Relaxed structures: P-3m1 SiTe2(0001) on Im-3m Mo(111)

4 cells of SiTe2(0001) on 3 of Mo(111), with [2-1-10] along [1-21]; the film is strained by +1.9% and +1.9% in the plane and −2.3% along its normal. The learned potential PET-MAD placed the film on the substrate, for up to three pairs of terminations. DFT then relaxed up to 6 Å on each side of the interface, with the rest of the substrate held and the rest of the film rigid, and the same atoms of each slab alone.

The interface (39 Mo, 8 Si and 16 Te atoms), relaxed in r2SCAN+rVV10:
63
Lattice="0 7.713 0 -6.6797 -3.8565 0 0 0 35.84" pbc="T T F"
Mo -4.448 -0.006 6.788
Mo -6.674 3.851 6.788
Mo -2.221 3.851 6.788
Mo -6.676 1.283 7.508
Mo -2.222 1.283 7.508
Mo -4.449 5.139 7.508
Mo -6.676 -1.289 8.232
Mo -4.45 2.567 8.232
Mo -2.223 6.424 8.232
Mo -4.45 -0.003 9.227
Mo -6.677 3.853 9.227
Mo -2.224 3.853 9.227
Mo -6.678 1.284 10.123
Mo -2.224 1.284 10.123
Mo -4.451 5.141 10.123
Mo -6.678 -1.287 11.014
Mo -4.452 2.57 11.014
Mo -2.225 6.426 11.014
Mo -4.453 0 11.97
Mo 0 0 11.97
Mo -2.227 3.857 11.97
Mo -4.461 -2.567 12.877
Mo -6.671 1.29 12.878
Mo -2.224 1.276 12.878
Mo -6.674 -1.289 13.76
Mo -2.227 -1.278 13.758
Mo -4.46 2.569 13.757
Mo -2.224 3.855 14.592
Mo -4.449 -0.001 14.716
Mo -6.675 3.855 14.713
Mo -4.453 -2.568 15.567
Mo -6.672 1.287 15.567
Mo -2.225 1.281 15.566
Mo -4.432 2.588 16.462
Mo -0.019 2.573 16.464
Mo -2.212 6.403 16.462
Mo -2.222 3.855 17.081
Mo -4.449 -0.003 17.301
Mo -6.674 3.857 17.278
Te -5.476 1.933 19.05
Te -5.607 -1.852 19.055
Te -2.265 -0.077 19.05
Te -2.224 3.856 19.609
Si -3.245 -1.873 21.109
Si -3.439 1.989 21.113
Si -0.001 3.741 21.114
Si -0.005 7.708 21.33
Te -4.451 0.003 22.588
Te -1.171 1.929 22.677
Te -4.426 3.904 22.675
Te -1.095 5.735 22.678
Te -5.574 -1.93 26.038
Te -2.234 -0.002 26.038
Te -5.574 1.927 26.038
Te -2.234 3.855 26.038
Si -3.349 -1.928 27.647
Si -0.009 0 27.647
Si -3.349 1.928 27.647
Si -0.009 3.857 27.647
Te -4.461 0.001 29.228
Te -1.122 1.929 29.228
Te -4.461 3.858 29.228
Te -1.122 5.786 29.228

The strained slab of P-3m1 SiTe2(0001) alone (8 Si and 16 Te atoms), relaxed in r2SCAN+rVV10:
24
Lattice="0 7.713 0 -6.6797 -3.8565 0 0 0 23.04" pbc="T T F"
Te -5.566 -1.929 6.597
Te -2.226 -0.001 6.597
Te -5.565 1.928 6.595
Te -2.226 3.856 6.596
Si -6.673 -3.848 8.183
Si -3.334 -1.92 8.183
Si -6.674 0.009 8.182
Si -3.334 1.937 8.183
Te -4.445 0.012 9.772
Te -1.105 1.941 9.772
Te -4.445 3.868 9.774
Te -1.105 5.796 9.774
Te -5.573 -1.937 13.093
Te -2.233 -0.009 13.093
Te -5.573 1.92 13.093
Te -2.233 3.848 13.093
Si -3.348 1.921 14.702
Si -0.008 3.85 14.702
Si -3.348 5.778 14.702
Si -0.008 7.706 14.702
Te -4.46 -0.006 16.283
Te -1.12 1.922 16.283
Te -4.46 3.851 16.283
Te -1.12 5.779 16.283
